Relaxed surfaces of GaRuO4 (P21/c)

Miller indices refer to the conventional cell with roughly a = 5.5 Å, b = 4.6 Å, c = 5.5 Å, beta = 112.5°. A slab's termination, or an adsorbate's site, needn't be the most stable one. Unless it was free, the lattice is the bulk crystal's, which may come from another functional.

A (11-1) slab with OH added as an adsorbate (Ga12HO49Ru12, net moment 1.2 μB), relaxed in r2SCAN with the first 24 atoms held:
74
Lattice="7.0921 0 0 -2.0368 10.8709 0 0 0 23.3732" pbc="T T F"
O 0.29 8.213 5.93
O 4.877 2.754 6.004
O 6.06 5.419 6.026
O 1.521 10.832 6.026
O 2.715 8.67 7.014
Ru 0.889 9.487 6.979
O -0.913 10.368 7.002
O 6.004 0.506 7.078
O 2.387 2.236 7.073
O 0.181 3.248 7.104
Ru 5.466 4.071 7.102
O 3.666 4.937 7.087
O 1.45 5.948 7.067
O 4.932 7.675 7.08
Ga 4.206 1.416 7.31
Ru 1.929 4.097 7.294
Ga -0.375 6.78 7.289
Ru 4.45 9.531 7.273
Ga 0.645 1.381 7.397
Ga 3.195 6.802 7.4
O 0.297 8.221 8.44
O 4.834 2.738 8.526
O -0.993 5.418 8.519
O 1.499 10.815 8.459
O 1.977 4.107 9.144
O 4.481 9.506 9.135
O 0.639 1.392 9.223
O 3.168 6.808 9.248
O 5.34 0.733 10.398
O 3.041 1.836 10.418
Ga 1.296 2.706 10.416
Ga 4.839 2.701 10.443
O 0.798 6.233 10.423
O 5.586 7.285 10.416
Ga 0.26 8.149 10.442
Ru 1.518 10.848 10.424
Ru -2.026 10.852 10.426
O -0.452 3.583 10.469
O 4.34 4.66 10.496
Ru -0.972 5.43 10.465
Ru 2.584 5.468 10.505
Ga 3.796 8.114 10.524
O 2.033 8.981 10.47
O -0.26 10.068 10.453
O 1.949 4.06 11.635
O 0.609 1.32 11.719
O 4.466 9.451 11.654
O 3.133 6.734 11.797
O 4.852 2.655 12.361
O -0.928 5.447 12.421
O 0.214 8.074 12.44
O 1.528 10.861 12.369
Ga 1.937 4.036 13.499
Ga 4.429 9.475 13.486
Ru 0.647 1.313 13.582
Ga 5.445 4.002 13.583
Ga 0.93 9.487 13.613
O 2.398 2.162 13.749
O 5.999 0.481 13.791
Ru 4.201 1.337 13.776
O 0.191 3.186 13.805
O 3.657 4.86 13.754
O 2.708 8.636 13.772
O -0.907 10.34 13.823
O 1.436 5.902 13.869
Ru 3.189 6.747 13.873
Ru -0.336 6.791 13.882
O 4.938 7.625 13.853
O 3.603 0.004 14.86
O 4.788 2.643 14.883
O 6.016 5.507 14.85
O 0.318 8.04 14.938
O 3.199 6.707 15.759
H 4.112 6.746 16.08

A (11-1) slab with OH added as an adsorbate (Ga12HO49Ru12, net moment 3 μB), relaxed in r2SCAN with the first 24 atoms held:
74
Lattice="7.0921 0 0 -2.0368 10.8709 0 0 0 23.3732" pbc="T T F"
O 0.29 8.213 5.93
O 4.877 2.754 6.004
O 6.06 5.419 6.026
O 1.521 10.832 6.026
O 2.715 8.67 7.014
Ru 0.889 9.487 6.979
O -0.913 10.368 7.002
O 6.004 0.506 7.078
O 2.387 2.236 7.073
O 0.181 3.248 7.104
Ru 5.466 4.071 7.102
O 3.666 4.937 7.087
O 1.45 5.948 7.067
O 4.932 7.675 7.08
Ga 4.206 1.416 7.31
Ru 1.929 4.097 7.294
Ga -0.375 6.78 7.289
Ru 4.45 9.531 7.273
Ga 0.645 1.381 7.397
Ga 3.195 6.802 7.4
O 0.297 8.221 8.44
O 4.834 2.738 8.526
O -0.993 5.418 8.519
O 1.499 10.815 8.459
O 1.976 4.106 9.143
O 4.48 9.504 9.134
O 0.64 1.392 9.218
O 3.169 6.807 9.251
O 5.341 0.731 10.394
O 3.04 1.833 10.415
Ga 1.293 2.706 10.412
Ga 4.838 2.699 10.444
O 0.797 6.234 10.424
O 5.583 7.284 10.416
Ga 0.258 8.146 10.447
Ru -2.025 10.848 10.42
Ru 1.519 10.848 10.424
O -0.455 3.582 10.467
O 4.34 4.659 10.504
Ru -0.973 5.43 10.468
Ru 2.585 5.472 10.519
Ga 3.793 8.107 10.539
O 2.033 8.976 10.477
O -0.258 10.067 10.452
O 1.942 4.057 11.629
O 4.474 9.452 11.649
O 0.609 1.32 11.709
O 3.129 6.725 11.818
O 4.851 2.648 12.359
O -0.925 5.45 12.421
O 0.206 8.071 12.443
O 1.534 10.863 12.367
Ga 1.913 4.045 13.501
Ga 4.465 9.465 13.486
Ru 0.649 1.316 13.571
Ga 5.438 4.015 13.567
Ga 0.93 9.481 13.601
O 2.394 2.156 13.749
O 3.645 4.881 13.69
O 2.721 8.612 13.713
O 6.01 0.485 13.79
Ru 4.206 1.336 13.776
O 0.18 3.183 13.797
O -0.892 10.345 13.817
O 1.426 5.883 13.904
Ru -0.331 6.789 13.893
Ru 3.186 6.751 13.924
O 4.951 7.645 13.893
O 4.757 2.671 14.868
O 5.996 5.511 14.853
O 0.35 8.036 14.939
O 1.61 10.849 14.85
O 3.236 6.679 15.762
H 4.142 6.833 16.075

A (11-1) slab with OH added as an adsorbate (Ga12HO49Ru12, net moment 1.1 μB), relaxed in r2SCAN with the first 24 atoms held:
74
Lattice="7.0921 0 0 -2.0368 10.8709 0 0 0 23.3732" pbc="T T F"
O 0.29 8.213 5.93
O 4.877 2.754 6.004
O 6.06 5.419 6.026
O 1.521 10.832 6.026
O 2.715 8.67 7.014
Ru 0.889 9.487 6.979
O -0.913 10.368 7.002
O 6.004 0.506 7.078
O 2.387 2.236 7.073
O 0.181 3.248 7.104
Ru 5.466 4.071 7.102
O 3.666 4.937 7.087
O 1.45 5.948 7.067
O 4.932 7.675 7.08
Ga 4.206 1.416 7.31
Ru 1.929 4.097 7.294
Ga -0.375 6.78 7.289
Ru 4.45 9.531 7.273
Ga 0.645 1.381 7.397
Ga 3.195 6.802 7.4
O 0.297 8.221 8.44
O 4.834 2.738 8.526
O -0.993 5.418 8.519
O 1.499 10.815 8.459
O 1.976 4.104 9.144
O 4.482 9.506 9.136
O 0.64 1.39 9.221
O 3.169 6.807 9.248
O 5.34 0.735 10.398
O 3.041 1.831 10.419
Ga 1.297 2.703 10.415
Ga 4.838 2.699 10.445
O 0.798 6.23 10.422
O 5.586 7.285 10.42
Ga 0.261 8.146 10.447
Ru 1.519 10.844 10.427
Ru -2.027 10.85 10.426
O -0.452 3.579 10.467
O 4.34 4.659 10.493
Ru -0.972 5.426 10.465
Ru 2.584 5.467 10.506
Ga 3.8 8.111 10.527
O 2.036 8.978 10.468
O -0.26 10.068 10.455
O 1.956 4.055 11.633
O 0.608 1.321 11.718
O 4.455 9.458 11.655
O 3.125 6.728 11.8
O 4.844 2.663 12.363
O -0.931 5.435 12.416
O 0.23 8.081 12.437
O 1.535 10.853 12.372
Ga 1.922 4.044 13.496
Ga 4.444 9.472 13.491
Ru 0.647 1.313 13.582
Ga 5.453 3.997 13.585
Ga 0.926 9.489 13.622
O 2.395 2.166 13.75
O 6.002 0.481 13.792
Ru 4.2 1.337 13.778
O 0.189 3.184 13.806
O 3.652 4.872 13.807
O 1.427 5.888 13.849
O 4.955 7.629 13.775
O 2.715 8.621 13.812
O -0.905 10.345 13.823
Ru -0.337 6.786 13.871
Ru 3.198 6.753 13.874
O 6.004 5.51 14.845
O 3.601 0.006 14.865
O 4.79 2.647 14.885
O 0.328 8.034 14.926
O 3.277 6.76 15.755
H 3.745 5.964 16.049

A (11-1) slab with O added as an adsorbate (Ga12O49Ru12, net moment 4 μB), relaxed in r2SCAN with the first 24 atoms held:
73
Lattice="7.0921 0 0 -2.0368 10.8709 0 0 0 23.3732" pbc="T T F"
O 0.29 8.213 5.93
O 4.877 2.754 6.004
O 6.06 5.419 6.026
O 1.521 10.832 6.026
O 2.715 8.67 7.014
Ru 0.889 9.487 6.979
O -0.913 10.368 7.002
O 6.004 0.506 7.078
O 2.387 2.236 7.073
O 0.181 3.248 7.104
Ru 5.466 4.071 7.102
O 3.666 4.937 7.087
O 1.45 5.948 7.067
O 4.932 7.675 7.08
Ga 4.206 1.416 7.31
Ru 1.929 4.097 7.294
Ga -0.375 6.78 7.289
Ru 4.45 9.531 7.273
Ga 0.645 1.381 7.397
Ga 3.195 6.802 7.4
O 0.297 8.221 8.44
O 4.834 2.738 8.526
O -0.993 5.418 8.519
O 1.499 10.815 8.459
O 1.974 4.107 9.136
O 4.477 9.512 9.136
O 0.638 1.395 9.223
O 3.171 6.822 9.239
O 5.337 0.739 10.405
O 3.039 1.833 10.422
Ga 1.298 2.718 10.412
Ga 4.835 2.708 10.446
O 0.798 6.238 10.423
O 5.585 7.288 10.415
Ga 0.258 8.148 10.442
Ru 1.517 10.848 10.427
Ru -2.029 10.853 10.424
O -0.452 3.586 10.475
O 4.345 4.666 10.494
Ru -0.97 5.435 10.463
Ru 2.594 5.492 10.525
Ga 3.789 8.104 10.536
O 2.027 8.981 10.478
O -0.263 10.069 10.455
O 1.96 4.062 11.637
O 0.611 1.324 11.715
O 4.459 9.45 11.652
O 3.124 6.717 11.79
O 4.832 2.682 12.366
O -0.916 5.459 12.426
O 0.191 8.077 12.448
O 1.536 10.85 12.373
Ga 1.944 4.058 13.492
Ga 4.428 9.464 13.481
Ru 0.648 1.319 13.576
Ga 5.457 4.009 13.583
Ga 0.914 9.49 13.615
O 6.003 0.484 13.782
Ru 4.202 1.341 13.779
O 2.396 2.168 13.754
O 0.2 3.197 13.795
O 3.656 4.931 13.819
O 2.711 8.58 13.806
O -0.917 10.335 13.819
O 1.474 5.929 13.9
Ru -0.342 6.792 13.887
O 4.899 7.603 13.882
Ru 3.189 6.759 14.252
O 4.775 2.668 14.877
O 6.061 5.488 14.86
O 1.59 10.853 14.856
O 0.298 8.044 14.951
O 3.197 6.765 15.888

A (11-1) slab with O2H added as an adsorbate (Ga12HO50Ru12, net moment 1.1 μB), relaxed in r2SCAN with the first 24 atoms held:
75
Lattice="7.0921 0 0 -2.0368 10.8709 0 0 0 23.3732" pbc="T T F"
O 0.29 8.213 5.93
O 4.877 2.754 6.004
O 6.06 5.419 6.026
O 1.521 10.832 6.026
O 2.715 8.67 7.014
Ru 0.889 9.487 6.979
O -0.913 10.368 7.002
O 6.004 0.506 7.078
O 2.387 2.236 7.073
O 0.181 3.248 7.104
Ru 5.466 4.071 7.102
O 3.666 4.937 7.087
O 1.45 5.948 7.067
O 4.932 7.675 7.08
Ga 4.206 1.416 7.31
Ru 1.929 4.097 7.294
Ga -0.375 6.78 7.289
Ru 4.45 9.531 7.273
Ga 0.645 1.381 7.397
Ga 3.195 6.802 7.4
O 0.297 8.221 8.44
O 4.834 2.738 8.526
O -0.993 5.418 8.519
O 1.499 10.815 8.459
O 1.966 4.109 9.143
O 4.475 9.512 9.136
O 0.634 1.394 9.223
O 3.159 6.814 9.245
O 5.335 0.738 10.406
O 3.036 1.839 10.41
Ga 1.29 2.708 10.422
O 0.792 6.23 10.433
O 5.581 7.286 10.409
Ga 0.256 8.147 10.441
O -0.265 10.071 10.449
Ru -2.031 10.853 10.428
Ru 1.512 10.852 10.423
Ga 4.834 2.704 10.45
O -0.456 3.583 10.478
O 4.334 4.659 10.489
Ru -0.981 5.431 10.468
Ru 2.577 5.463 10.503
Ga 3.791 8.117 10.519
O 2.028 8.985 10.476
O 1.959 4.052 11.645
O 0.607 1.321 11.722
O 4.465 9.453 11.654
O 3.142 6.728 11.782
O 3.549 0.005 12.366
O 4.826 2.67 12.372
O -0.958 5.448 12.425
O 0.199 8.081 12.433
Ga 1.921 4.043 13.508
Ga 4.434 9.477 13.495
Ru 0.636 1.321 13.586
Ga 5.433 4.004 13.598
Ga 0.902 9.501 13.591
O 2.69 8.636 13.717
O 5.992 0.484 13.788
Ru 4.191 1.337 13.786
O 2.385 2.164 13.773
O 0.18 3.19 13.806
O 3.637 4.88 13.843
O 1.419 5.899 13.842
Ru 3.185 6.766 13.841
O 4.939 7.632 13.829
O -0.917 10.349 13.825
Ru -0.341 6.796 13.881
O 6.021 5.513 14.846
O 4.786 2.64 14.893
O 0.337 8.048 14.931
O 1.575 10.851 14.866
O 3.101 6.937 15.747
O 3.484 8.189 16.242
H 2.634 8.667 16.266

A (11-1) slab with O2H added as an adsorbate (Ga12HO50Ru12, net moment 2.9 μB), relaxed in r2SCAN with the first 24 atoms held:
75
Lattice="7.0921 0 0 -2.0368 10.8709 0 0 0 23.3732" pbc="T T F"
O 0.29 8.213 5.93
O 4.877 2.754 6.004
O 6.06 5.419 6.026
O 1.521 10.832 6.026
O 2.715 8.67 7.014
Ru 0.889 9.487 6.979
O -0.913 10.368 7.002
O 6.004 0.506 7.078
O 2.387 2.236 7.073
O 0.181 3.248 7.104
Ru 5.466 4.071 7.102
O 3.666 4.937 7.087
O 1.45 5.948 7.067
O 4.932 7.675 7.08
Ga 4.206 1.416 7.31
Ru 1.929 4.097 7.294
Ga -0.375 6.78 7.289
Ru 4.45 9.531 7.273
Ga 0.645 1.381 7.397
Ga 3.195 6.802 7.4
O 0.297 8.221 8.44
O 4.834 2.738 8.526
O -0.993 5.418 8.519
O 1.499 10.815 8.459
O 4.487 9.514 9.135
O 0.64 1.392 9.227
O 1.961 4.089 9.16
O 3.17 6.842 9.245
O 5.344 0.743 10.395
O 3.04 1.827 10.404
Ga 1.271 2.706 10.436
Ga 4.82 2.699 10.441
O 0.797 6.204 10.414
O 5.594 7.284 10.407
Ga 0.268 8.139 10.427
Ru -2.024 10.846 10.427
Ru 1.526 10.857 10.42
O -0.496 3.562 10.5
O 4.322 4.657 10.497
Ru -0.984 5.43 10.452
Ru 2.559 5.428 10.455
Ga 3.794 8.095 10.52
O 2.031 8.996 10.487
O -0.256 10.077 10.469
O 1.929 3.989 11.647
O 4.449 9.453 11.647
O 0.594 1.306 11.736
O 3.156 6.749 11.825
O 3.598 0.035 12.396
O 4.792 2.591 12.409
O -0.96 5.454 12.411
O 0.239 8.064 12.395
Ga 1.911 4.036 13.479
Ga 5.426 4.039 13.528
Ga 0.926 9.453 13.498
Ga 4.474 9.46 13.477
Ru 0.639 1.313 13.595
Ru 3.19 6.724 13.739
O 2.372 2.155 13.85
O 0.132 3.168 13.794
O 3.653 4.812 13.807
O 1.419 5.863 13.809
O 4.946 7.626 13.811
O -0.88 10.33 13.795
O 6.013 0.476 13.873
Ru 4.202 1.345 13.891
Ru -0.349 6.766 13.868
O 2.724 8.702 13.893
O 3.567 0.019 14.864
O 4.809 2.61 14.938
O 6.029 5.484 14.851
O 0.346 8.024 14.887
H 2.868 8.566 15.487
O 3.17 6.765 15.69
O 3.094 7.964 16.281

A (11-1) slab with OH added as an adsorbate (Ga12HO49Ru12, net moment 0.7 μB), relaxed in r2SCAN with the first 24 atoms held:
74
Lattice="7.0921 0 0 -2.0368 10.8709 0 0 0 23.3732" pbc="T T F"
O 0.29 8.213 5.93
O 4.877 2.754 6.004
O 6.06 5.419 6.026
O 1.521 10.832 6.026
O 2.715 8.67 7.014
Ru 0.889 9.487 6.979
O -0.913 10.368 7.002
O 6.004 0.506 7.078
O 2.387 2.236 7.073
O 0.181 3.248 7.104
Ru 5.466 4.071 7.102
O 3.666 4.937 7.087
O 1.45 5.948 7.067
O 4.932 7.675 7.08
Ga 4.206 1.416 7.31
Ru 1.929 4.097 7.294
Ga -0.375 6.78 7.289
Ru 4.45 9.531 7.273
Ga 0.645 1.381 7.397
Ga 3.195 6.802 7.4
O 0.297 8.221 8.44
O 4.834 2.738 8.526
O -0.993 5.418 8.519
O 1.499 10.815 8.459
O 4.485 9.544 9.122
O 0.622 1.367 9.245
O 1.948 4.086 9.16
O 3.161 6.845 9.227
O 5.338 0.761 10.423
O 3.023 1.825 10.392
Ga 4.819 2.715 10.443
Ru 2.553 5.425 10.442
O 0.79 6.216 10.424
O 5.588 7.305 10.404
Ga 0.272 8.141 10.434
Ga 3.816 8.151 10.411
Ru 1.519 10.86 10.422
Ru 0.031 0.028 10.494
Ga 1.258 2.689 10.519
O -0.482 3.577 10.498
O 4.319 4.678 10.47
Ru -0.99 5.439 10.459
O 2.042 8.996 10.478
O -0.249 10.062 10.47
O 4.478 9.475 11.633
O 1.948 4.024 11.659
O 3.145 6.768 11.74
O 0.614 1.282 11.778
O 3.558 0.011 12.369
O 4.758 2.683 12.37
O -0.987 5.486 12.422
O 0.225 8.058 12.432
Ga 1.915 4.033 13.494
Ga 4.431 9.489 13.497
Ga 5.455 4.012 13.555
Ru 3.168 6.758 13.598
Ga 0.875 9.5 13.571
O 5.964 0.466 13.736
O 0.166 3.221 13.73
Ru 0.623 1.327 13.846
Ru 4.185 1.346 13.799
O 2.388 2.183 13.832
O 3.658 4.906 13.817
O 2.682 8.626 13.777
O -0.929 10.307 13.818
O 1.44 5.92 13.867
Ru -0.363 6.796 13.904
O 4.902 7.62 13.86
O 3.544 0.026 14.841
O 4.882 2.612 14.884
O -0.996 5.462 14.866
O 0.248 8.065 14.948
O 0.475 1.398 15.719
H 6.713 1.818 15.924

A (11-1) slab with OH added as an adsorbate (Ga12HO49Ru12, net moment 1 μB), relaxed in r2SCAN with the first 24 atoms held:
74
Lattice="7.0921 0 0 -2.0368 10.8709 0 0 0 23.3732" pbc="T T F"
O 0.29 8.213 5.93
O 4.877 2.754 6.004
O 6.06 5.419 6.026
O 1.521 10.832 6.026
O 2.715 8.67 7.014
Ru 0.889 9.487 6.979
O -0.913 10.368 7.002
O 6.004 0.506 7.078
O 2.387 2.236 7.073
O 0.181 3.248 7.104
Ru 5.466 4.071 7.102
O 3.666 4.937 7.087
O 1.45 5.948 7.067
O 4.932 7.675 7.08
Ga 4.206 1.416 7.31
Ru 1.929 4.097 7.294
Ga -0.375 6.78 7.289
Ru 4.45 9.531 7.273
Ga 0.645 1.381 7.397
Ga 3.195 6.802 7.4
O 0.297 8.221 8.44
O 4.834 2.738 8.526
O -0.993 5.418 8.519
O 1.499 10.815 8.459
O 4.491 9.526 9.135
O 0.636 1.397 9.241
O 1.947 4.085 9.158
O 3.164 6.843 9.229
O 5.347 0.743 10.403
O 3.037 1.826 10.401
Ga 4.819 2.703 10.439
Ru 2.55 5.416 10.438
O 0.789 6.211 10.415
O 5.589 7.294 10.394
Ga 0.266 8.141 10.425
Ga 3.807 8.148 10.431
Ru 1.525 10.862 10.417
Ru 0.028 0.006 10.456
Ga 1.243 2.66 10.544
O -0.5 3.578 10.517
O 4.316 4.665 10.481
Ru -0.991 5.438 10.45
O 2.028 8.993 10.484
O -0.251 10.071 10.471
O 4.458 9.436 11.642
O 1.938 4.019 11.654
O 3.137 6.754 11.747
O 0.613 1.293 11.796
O 3.591 0.026 12.388
O 4.754 2.639 12.389
O -0.983 5.491 12.42
O 0.218 8.038 12.417
Ga 1.908 4.03 13.488
Ga 5.469 4.024 13.507
Ga 0.874 9.468 13.514
Ga 4.436 9.478 13.472
Ru 3.17 6.749 13.603
O 0.159 3.218 13.746
O 5.965 0.446 13.788
Ru 0.632 1.309 13.819
Ru 4.186 1.337 13.849
O 2.397 2.184 13.829
O 3.665 4.886 13.809
O 2.67 8.617 13.786
O -0.907 10.295 13.787
O 1.44 5.907 13.878
Ru -0.365 6.786 13.906
O 4.899 7.609 13.872
O 3.494 0.043 14.83
O 4.911 2.581 14.877
O -1.012 5.458 14.867
O 0.261 8.059 14.937
O 0.56 1.356 15.711
H -0.248 1.819 15.983

A (11-1) slab with OH added as an adsorbate (Ga12HO49Ru12, net moment 0.5 μB), relaxed in r2SCAN with the first 24 atoms held:
74
Lattice="7.0921 0 0 -2.0368 10.8709 0 0 0 23.3732" pbc="T T F"
O 0.29 8.213 5.93
O 4.877 2.754 6.004
O 6.06 5.419 6.026
O 1.521 10.832 6.026
O 2.715 8.67 7.014
Ru 0.889 9.487 6.979
O -0.913 10.368 7.002
O 6.004 0.506 7.078
O 2.387 2.236 7.073
O 0.181 3.248 7.104
Ru 5.466 4.071 7.102
O 3.666 4.937 7.087
O 1.45 5.948 7.067
O 4.932 7.675 7.08
Ga 4.206 1.416 7.31
Ru 1.929 4.097 7.294
Ga -0.375 6.78 7.289
Ru 4.45 9.531 7.273
Ga 0.645 1.381 7.397
Ga 3.195 6.802 7.4
O 0.297 8.221 8.44
O 4.834 2.738 8.526
O -0.993 5.418 8.519
O 1.499 10.815 8.459
O 4.495 9.54 9.122
O 0.631 1.367 9.246
O 1.948 4.08 9.161
O 3.168 6.845 9.228
O 5.347 0.764 10.411
O 3.029 1.829 10.397
Ga 4.818 2.712 10.438
Ru 2.554 5.422 10.437
O 0.792 6.214 10.409
O 5.591 7.302 10.401
Ga 0.277 8.141 10.428
Ga 3.818 8.148 10.421
Ru 1.531 10.866 10.419
Ru 0.04 0.027 10.496
Ga 1.254 2.689 10.524
O -0.492 3.57 10.508
O 4.322 4.666 10.483
Ru -0.986 5.44 10.453
O 2.048 9.002 10.481
O -0.237 10.07 10.484
O 4.486 9.481 11.633
O 1.935 4.026 11.657
O 3.15 6.769 11.742
O 0.609 1.29 11.786
O 3.6 0.03 12.379
O 4.762 2.637 12.391
O -0.966 5.485 12.417
O 0.232 8.052 12.409
Ga 5.446 4.048 13.527
Ga 1.924 4.051 13.497
Ga 0.914 9.466 13.513
Ga 4.444 9.483 13.504
Ru 3.185 6.762 13.584
O 5.981 0.467 13.778
O 2.407 2.196 13.817
O 0.157 3.21 13.776
O 3.67 4.872 13.808
O 2.699 8.66 13.777
O -0.896 10.318 13.803
Ru 0.653 1.322 13.851
Ru 4.213 1.354 13.85
O 1.451 5.91 13.875
Ru -0.347 6.794 13.901
O 4.922 7.633 13.857
O 3.504 0.067 14.819
O 4.907 2.596 14.899
O -1.015 5.48 14.868
O 0.297 8.064 14.924
O 0.577 1.341 15.734
H -0.025 2.049 16.01

A (11-1) slab with O added as an adsorbate (Ga12O49Ru12, net moment 4.1 μB), relaxed in r2SCAN with the first 24 atoms held:
73
Lattice="7.0921 0 0 -2.0368 10.8709 0 0 0 23.3732" pbc="T T F"
O 0.29 8.213 5.93
O 4.877 2.754 6.004
O 6.06 5.419 6.026
O 1.521 10.832 6.026
O 2.715 8.67 7.014
Ru 0.889 9.487 6.979
O -0.913 10.368 7.002
O 6.004 0.506 7.078
O 2.387 2.236 7.073
O 0.181 3.248 7.104
Ru 5.466 4.071 7.102
O 3.666 4.937 7.087
O 1.45 5.948 7.067
O 4.932 7.675 7.08
Ga 4.206 1.416 7.31
Ru 1.929 4.097 7.294
Ga -0.375 6.78 7.289
Ru 4.45 9.531 7.273
Ga 0.645 1.381 7.397
Ga 3.195 6.802 7.4
O 0.297 8.221 8.44
O 4.834 2.738 8.526
O -0.993 5.418 8.519
O 1.499 10.815 8.459
O 4.496 9.536 9.112
O 0.638 1.37 9.236
O 1.958 4.085 9.157
O 3.174 6.843 9.225
O 5.345 0.761 10.411
O 3.032 1.821 10.407
Ga 4.829 2.709 10.447
Ru 2.56 5.423 10.438
O 0.798 6.219 10.42
O 5.597 7.301 10.424
Ga 0.275 8.143 10.443
Ga 3.827 8.154 10.411
Ru 1.531 10.853 10.427
Ru 0.049 0.05 10.516
Ga 1.266 2.671 10.528
O -0.469 3.576 10.482
O 4.326 4.68 10.473
Ru -0.979 5.43 10.462
O 2.048 8.987 10.467
O -0.239 10.062 10.479
O 4.477 9.486 11.634
O 1.942 4.025 11.655
O 3.149 6.77 11.734
O 0.59 1.274 11.773
O 4.788 2.689 12.365
O -0.95 5.452 12.43
O 0.235 8.075 12.444
O 1.572 10.857 12.367
Ga 1.923 4.011 13.484
Ga 4.447 9.508 13.488
Ga 5.471 3.982 13.583
Ru 3.184 6.755 13.595
Ga 0.905 9.517 13.6
O 6.037 0.504 13.839
Ru 4.204 1.34 13.779
O 2.36 2.138 13.816
O 0.197 3.163 13.814
O 3.657 4.907 13.801
O 4.922 7.62 13.841
O 2.712 8.623 13.779
O -0.92 10.346 13.825
O 1.451 5.918 13.863
Ru -0.345 6.794 13.895
Ru 0.655 1.319 14.22
O 4.787 2.657 14.887
O -1.011 5.47 14.854
O 0.277 8.062 14.941
O 1.574 10.866 14.863
O 0.664 1.326 15.855

A (11-1) slab with O2H added as an adsorbate (Ga12HO50Ru12, net moment 3.1 μB), relaxed in r2SCAN with the first 24 atoms held:
75
Lattice="7.0921 0 0 -2.0368 10.8709 0 0 0 23.3732" pbc="T T F"
O 0.29 8.213 5.93
O 4.877 2.754 6.004
O 6.06 5.419 6.026
O 1.521 10.832 6.026
O 2.715 8.67 7.014
Ru 0.889 9.487 6.979
O -0.913 10.368 7.002
O 6.004 0.506 7.078
O 2.387 2.236 7.073
O 0.181 3.248 7.104
Ru 5.466 4.071 7.102
O 3.666 4.937 7.087
O 1.45 5.948 7.067
O 4.932 7.675 7.08
Ga 4.206 1.416 7.31
Ru 1.929 4.097 7.294
Ga -0.375 6.78 7.289
Ru 4.45 9.531 7.273
Ga 0.645 1.381 7.397
Ga 3.195 6.802 7.4
O 0.297 8.221 8.44
O 4.834 2.738 8.526
O -0.993 5.418 8.519
O 1.499 10.815 8.459
O 4.498 9.53 9.13
O 0.651 1.376 9.241
O 1.972 4.075 9.153
O 3.185 6.84 9.227
O 5.345 0.738 10.397
O 3.047 1.812 10.432
Ga 4.84 2.704 10.448
Ru 2.569 5.413 10.437
O 0.806 6.206 10.402
O 5.605 7.29 10.42
Ga 0.277 8.127 10.446
Ga 3.828 8.133 10.439
Ru 1.531 10.84 10.405
Ga 1.275 2.678 10.49
O -0.467 3.57 10.476
O 4.334 4.662 10.485
Ru -0.971 5.423 10.461
O 2.041 8.982 10.458
O -0.246 10.057 10.492
Ru -2.01 10.862 10.473
O 1.944 4.016 11.645
O 3.147 6.751 11.738
O 4.453 9.442 11.654
O 0.584 1.297 11.781
O 4.857 2.633 12.384
O -0.931 5.444 12.423
O 0.261 8.003 12.444
O 1.573 10.813 12.38
Ga 1.951 3.999 13.485
Ga 4.456 9.451 13.508
Ga 5.547 3.965 13.558
Ru 3.201 6.717 13.599
Ga 0.893 9.44 13.622
Ru 4.206 1.245 13.704
Ru 0.703 1.266 13.696
O 2.461 2.127 13.71
O 6.012 0.433 13.829
O 0.244 3.199 13.833
O 3.699 4.877 13.774
O 2.701 8.579 13.804
O -0.893 10.224 13.789
O 1.476 5.894 13.887
Ru -0.328 6.763 13.909
O 4.931 7.571 13.857
O 1.572 10.841 14.85
O 4.804 2.702 14.944
O -0.976 5.43 14.865
O 0.269 8.017 14.984
H 5.448 2.401 15.605
O 0.773 1.269 15.77
O -0.084 1.778 16.507

A (11-1) slab with O2H added as an adsorbate (Ga12HO50Ru12, net moment 1.4 μB), relaxed in r2SCAN with the first 24 atoms held:
75
Lattice="7.0921 0 0 -2.0368 10.8709 0 0 0 23.3732" pbc="T T F"
O 0.29 8.213 5.93
O 4.877 2.754 6.004
O 6.06 5.419 6.026
O 1.521 10.832 6.026
O 2.715 8.67 7.014
Ru 0.889 9.487 6.979
O -0.913 10.368 7.002
O 6.004 0.506 7.078
O 2.387 2.236 7.073
O 0.181 3.248 7.104
Ru 5.466 4.071 7.102
O 3.666 4.937 7.087
O 1.45 5.948 7.067
O 4.932 7.675 7.08
Ga 4.206 1.416 7.31
Ru 1.929 4.097 7.294
Ga -0.375 6.78 7.289
Ru 4.45 9.531 7.273
Ga 0.645 1.381 7.397
Ga 3.195 6.802 7.4
O 0.297 8.221 8.44
O 4.834 2.738 8.526
O -0.993 5.418 8.519
O 1.499 10.815 8.459
O 4.499 9.533 9.125
O 0.648 1.371 9.239
O 1.966 4.076 9.157
O 3.178 6.84 9.231
O 5.345 0.745 10.406
O 3.045 1.816 10.423
Ga 4.835 2.711 10.445
Ru 2.562 5.418 10.439
O 0.8 6.21 10.412
O 5.601 7.295 10.422
Ga 0.276 8.132 10.447
Ga 3.829 8.134 10.437
Ru 1.531 10.847 10.398
Ru 0.031 0.001 10.477
Ga 1.271 2.686 10.483
O -0.473 3.57 10.476
O 4.329 4.665 10.487
Ru -0.975 5.426 10.46
O 2.045 8.989 10.465
O -0.243 10.063 10.483
O 1.932 4.011 11.648
O 4.462 9.464 11.65
O 3.148 6.762 11.746
O 0.596 1.295 11.759
O 4.836 2.64 12.387
O -0.942 5.444 12.426
O 0.248 8.042 12.44
O 1.565 10.833 12.381
Ga 1.936 4.037 13.484
Ga 4.457 9.453 13.507
Ga 5.455 4.008 13.572
Ru 3.193 6.74 13.59
Ga 0.925 9.428 13.625
Ru 0.677 1.293 13.732
Ru 4.182 1.26 13.701
O 2.431 2.135 13.724
O 6 0.475 13.829
O 0.206 3.177 13.831
O 3.667 4.858 13.786
O 2.722 8.631 13.801
O -0.89 10.287 13.787
O 1.457 5.891 13.878
Ru -0.335 6.764 13.899
O 4.936 7.601 13.857
O 6.06 5.462 14.869
O 1.56 10.86 14.854
O 4.789 2.7 14.951
O 0.315 8.019 14.956
H 5.448 2.395 15.598
O 0.795 1.258 15.815
O -0.138 1.735 16.497
